Relaxed structures: Pm-3m HfIr3(111) on R-3m Sb(0001)

4 cells of HfIr3(111) on 7 of Sb(0001), with [01-1] along [41-50]; the film is strained by +3.2% and +3.2% in the plane and −1.2% along its normal. The learned potential PET-MAD placed the film on the substrate, for up to three pairs of terminations. DFT then relaxed up to 6 Å on each side of the interface, with the rest of the substrate held and the rest of the film rigid, and the same atoms of each slab alone.

The interface (24 Hf, 72 Ir and 56 Sb atoms), relaxed in r2SCAN+rVV10:
152
Lattice="-2.1648 11.2488 0 -8.6593 -7.4992 0 0 0 40.32" pbc="T T F"
Sb -8.659 -7.494 6.989
Sb -6.494 -3.744 6.989
Sb -8.659 0.005 6.989
Sb -4.329 0.005 6.989
Sb -6.494 3.755 6.989
Sb -2.164 3.755 6.989
Sb -4.329 7.504 6.989
Sb -8.656 -2.495 8.491
Sb -4.327 -2.495 8.491
Sb -6.492 1.255 8.491
Sb -2.162 1.255 8.491
Sb -8.656 5.004 8.491
Sb -4.327 5.004 8.491
Sb -2.162 8.754 8.491
Sb -8.654 -4.996 10.81
Sb -6.49 -1.246 10.81
Sb -2.16 -1.246 10.81
Sb -8.654 2.503 10.81
Sb -4.325 2.503 10.81
Sb -6.49 6.253 10.81
Sb -2.16 6.253 10.81
Sb -6.495 -3.75 12.3
Sb -8.659 0 12.3
Sb -4.33 0 12.3
Sb 0 0 12.3
Sb -6.495 3.75 12.3
Sb -2.165 3.75 12.3
Sb -4.33 7.499 12.3
Sb -8.659 -2.5 14.562
Sb -4.33 -2.5 14.562
Sb -6.495 1.25 14.562
Sb -2.165 1.25 14.562
Sb -8.659 5 14.562
Sb -4.33 5 14.562
Sb -2.165 8.749 14.562
Sb -8.694 -4.989 16.09
Sb -6.51 -1.331 16.123
Sb -2.193 -1.249 16.09
Sb -8.636 2.477 16.098
Sb -6.503 6.263 16.094
Sb -2.125 6.261 16.128
Sb -4.364 2.557 16.153
Sb -6.476 -3.879 18.093
Sb -6.627 3.872 18.055
Sb -8.301 -0.002 18.15
Sb -2.055 3.708 18.253
Sb -4.784 0.234 18.4
Sb -2.406 1.204 19.754
Sb -8.406 -2.347 19.895
Sb -4.981 7.184 19.925
Sb -2.533 10.513 19.908
Sb -5.233 -2.115 20.043
Sb -4.307 4.195 19.995
Sb -1.987 7.396 20.04
Sb -8.634 5.048 20.122
Sb -6.723 1.896 20.182
Ir -8.3 -6.751 22.121
Ir -5.043 2.695 22.128
Ir -3.949 -2.954 22.16
Ir -6.756 -2.003 22.164
Ir -9.418 -1.105 22.175
Ir -1.833 -1.093 22.184
Ir -2.411 1.772 22.24
Ir -7.809 3.574 22.185
Ir -3.503 7.375 22.215
Ir -6.18 -4.837 22.284
Hf -8.911 -3.981 22.32
Hf -4.529 -0.116 22.285
Ir -7.297 0.692 22.318
Hf -9.938 1.704 22.341
Ir -2.91 4.543 22.257
Hf -5.693 5.464 22.346
Ir -7.793 -5.151 24.442
Hf -5.627 -3.247 24.436
Ir -8.352 -2.373 24.44
Ir -3.477 -1.394 24.415
Ir -6.146 -0.479 24.436
Hf -1.304 0.46 24.39
Ir -4.024 1.399 24.428
Hf -6.706 2.335 24.428
Ir -9.421 3.28 24.441
Ir -4.552 4.226 24.446
Hf -2.388 6.105 24.446
Ir -5.107 7.03 24.445
Ir -2.935 8.912 24.437
Ir -8.904 0.448 24.467
Ir -1.845 3.285 24.454
Ir -7.269 5.147 24.467
Ir -7.261 -3.597 26.675
Ir -5.097 -1.725 26.672
Hf -7.803 -0.79 26.694
Ir -2.922 0.156 26.664
Ir -5.644 1.094 26.671
Ir -8.34 2.032 26.669
Ir -0.77 2.019 26.667
Hf -3.476 2.964 26.698
Ir -6.174 3.899 26.669
Hf -8.893 4.837 26.704
Ir -1.311 4.851 26.681
Ir -4.014 5.782 26.677
Ir -6.727 6.723 26.672
Ir -1.864 7.649 26.676
Hf -4.561 8.596 26.693
Ir -2.398 10.47 26.668
Ir -8.344 -6.713 28.911
Ir -6.179 -4.839 28.911
Hf -8.885 -3.901 28.911
Ir -4.014 -2.964 28.911
Ir -6.72 -2.027 28.911
Ir -9.426 -1.089 28.911
Ir -1.849 -1.089 28.911
Hf -4.555 -0.152 28.911
Ir -7.261 0.786 28.911
Hf -9.967 1.723 28.911
Ir -2.39 1.723 28.911
Ir -5.096 2.66 28.911
Ir -7.803 3.598 28.911
Ir -2.932 4.535 28.911
Hf -5.638 5.473 28.911
Ir -3.473 7.347 28.911
Ir -7.797 -5.16 31.162
Hf -5.644 -3.278 31.176
Ir -8.343 -2.327 31.161
Ir -3.467 -1.41 31.162
Ir -6.186 -0.464 31.161
Ir -8.879 0.465 31.162
Hf -1.315 0.472 31.176
Ir -4.013 1.422 31.161
Hf -6.727 2.347 31.176
Ir -9.425 3.297 31.161
Ir -1.857 3.285 31.161
Ir -4.549 4.214 31.162
Ir -7.269 5.16 31.161
Hf -2.397 6.096 31.176
Ir -5.095 7.047 31.161
Ir -2.939 8.91 31.161
Ir -7.263 -3.591 33.336
Ir -5.093 -1.719 33.337
Hf -7.798 -0.777 33.302
Ir -2.933 0.159 33.336
Ir -5.636 1.102 33.337
Ir -8.345 2.034 33.336
Ir -0.763 2.031 33.337
Hf -3.469 2.973 33.302
Ir -6.175 3.906 33.337
Hf -8.881 4.848 33.302
Ir -1.306 4.851 33.337
Ir -4.016 5.783 33.336
Ir -6.718 6.726 33.337
Ir -1.846 7.655 33.337
Hf -4.551 8.597 33.302
Ir -2.389 10.476 33.337

The strained slab of Pm-3m HfIr3(111) alone (24 Hf and 72 Ir atoms), relaxed in r2SCAN+rVV10:
96
Lattice="-2.1648 11.2488 0 -8.6593 -7.4992 0 0 0 25.6" pbc="T T F"
Ir -8.383 -6.733 7.3
Ir -6.192 -4.869 7.31
Hf -8.891 -3.915 7.264
Ir -4.053 -2.983 7.3
Ir -6.708 -2.061 7.3
Ir -9.465 -1.108 7.3
Ir -1.862 -1.119 7.31
Hf -4.561 -0.166 7.264
Ir -7.274 0.756 7.31
Hf -9.974 1.709 7.264
Ir -2.378 1.688 7.3
Ir -5.136 2.641 7.3
Ir -7.79 3.563 7.3
Ir -2.945 4.505 7.31
Hf -5.643 5.459 7.264
Ir -3.46 7.313 7.3
Ir -7.841 -5.146 9.438
Ir -8.364 -2.388 9.439
Ir -3.511 -1.397 9.439
Ir -6.151 -0.481 9.439
Ir -8.924 0.478 9.439
Ir -4.035 1.362 9.439
Ir -9.447 3.237 9.439
Ir -1.821 3.268 9.439
Ir -4.594 4.228 9.439
Ir -7.233 5.143 9.439
Ir -5.117 6.986 9.439
Ir -2.904 8.893 9.439
Hf -5.649 -3.301 9.469
Hf -1.319 0.449 9.469
Hf -6.731 2.323 9.469
Hf -2.402 6.073 9.469
Ir -7.275 -3.607 11.688
Ir -5.104 -1.728 11.688
Hf -7.811 -0.792 11.693
Ir -2.945 0.143 11.688
Ir -5.644 1.078 11.688
Ir -8.357 2.017 11.688
Ir -0.774 2.021 11.688
Hf -3.481 2.957 11.693
Ir -6.187 3.896 11.688
Hf -8.893 4.832 11.693
Ir -1.314 4.827 11.688
Ir -4.028 5.767 11.688
Ir -6.726 6.702 11.688
Ir -1.857 7.646 11.688
Hf -4.564 8.582 11.693
Ir -2.397 10.451 11.688
Ir -8.351 -6.727 13.922
Ir -6.186 -4.853 13.922
Hf -8.892 -3.915 13.922
Ir -4.022 -2.978 13.922
Ir -6.728 -2.04 13.922
Ir -9.434 -1.103 13.922
Ir -1.857 -1.103 13.922
Hf -4.563 -0.166 13.922
Ir -7.269 0.772 13.922
Hf -9.975 1.709 13.922
Ir -2.398 1.709 13.922
Ir -5.104 2.647 13.922
Ir -7.81 3.584 13.922
Ir -2.939 4.521 13.922
Hf -5.645 5.459 13.922
Ir -3.48 7.334 13.922
Ir -7.804 -5.173 16.174
Hf -5.652 -3.292 16.187
Ir -8.35 -2.341 16.172
Ir -3.475 -1.424 16.174
Ir -6.194 -0.478 16.172
Ir -8.887 0.451 16.174
Hf -1.322 0.458 16.187
Ir -4.02 1.409 16.172
Hf -6.734 2.333 16.187
Ir -9.432 3.283 16.172
Ir -1.864 3.271 16.172
Ir -4.557 4.2 16.174
Ir -7.276 5.146 16.172
Hf -2.405 6.082 16.187
Ir -5.103 7.033 16.172
Ir -2.946 8.896 16.172
Ir -7.271 -3.604 18.347
Ir -5.1 -1.733 18.348
Hf -7.806 -0.791 18.313
Ir -2.941 0.145 18.347
Ir -5.643 1.088 18.349
Ir -8.353 2.02 18.347
Ir -0.771 2.017 18.348
Hf -3.476 2.959 18.313
Ir -6.183 3.892 18.348
Hf -8.888 4.834 18.313
Ir -1.314 4.837 18.349
Ir -4.023 5.769 18.347
Ir -6.726 6.712 18.349
Ir -1.853 7.641 18.348
Hf -4.559 8.583 18.313
Ir -2.396 10.462 18.349
